Relaxed structures from a DFT study of a free-standing (100) film of 10 cation layers cut from α-PbO2-type (Pbcn) TiO2; indexed on a 4.5 × 5.5 × 4.9 Å cell, bare

They can include metastable forms, forms that only their symmetry keeps from distorting, and reference structures, such as a clean host or a free molecule. Many lattices were held, and may come from another functional. Learned potentials proposed many of the starting structures, and made any amorphous part.

A film (40 O and 20 Ti atoms), relaxed in r2SCAN+rVV10:
60
Lattice="4.885 0 0 0 5.4975 0 0 0 36.4" pbc="T T F"
O 0.372 0.508 6.982
O 2.815 4.988 6.982
Ti 3.854 0.646 8.04
Ti 1.412 4.85 8.04
O 2.071 0.698 9.087
O 4.514 4.798 9.087
O 4.498 2.112 9.195
O 2.056 3.384 9.195
Ti 1.139 1.879 10.279
Ti 3.581 3.617 10.279
O 2.833 2.102 11.315
O 0.39 3.394 11.315
O 0.385 0.656 11.498
O 2.827 4.841 11.498
Ti 3.659 0.943 12.537
Ti 1.216 4.554 12.537
O 2.035 0.646 13.577
O 4.478 4.85 13.577
O 4.475 2.098 13.763
O 2.032 3.398 13.763
Ti 1.204 1.789 14.801
Ti 3.647 3.708 14.802
O 2.823 2.103 15.841
O 0.381 3.394 15.841
O 0.382 0.646 16.028
O 2.825 4.851 16.028
Ti 3.651 0.963 17.067
Ti 1.209 4.533 17.067
O 2.036 0.645 18.107
O 4.478 4.851 18.106
O 4.478 2.102 18.294
O 2.036 3.394 18.294
Ti 1.209 1.784 19.333
Ti 3.651 3.712 19.333
O 2.825 2.102 20.372
O 0.382 3.394 20.372
O 0.381 0.645 20.559
O 2.824 4.851 20.559
Ti 3.647 0.959 21.598
Ti 1.204 4.537 21.599
O 2.033 0.649 22.637
O 4.475 4.846 22.637
O 4.478 2.101 22.823
O 2.036 3.395 22.823
Ti 1.217 1.805 23.863
Ti 3.659 3.691 23.863
O 2.828 2.092 24.902
O 0.385 3.404 24.902
O 0.39 0.645 25.085
O 2.833 4.851 25.085
Ti 3.582 0.868 26.121
Ti 1.139 4.627 26.122
O 2.056 0.634 27.205
O 4.499 4.861 27.205
O 4.514 2.048 27.313
O 2.071 3.447 27.313
Ti 1.412 2.101 28.36
Ti 3.855 3.394 28.36
O 2.815 2.239 29.418
O 0.372 3.256 29.418
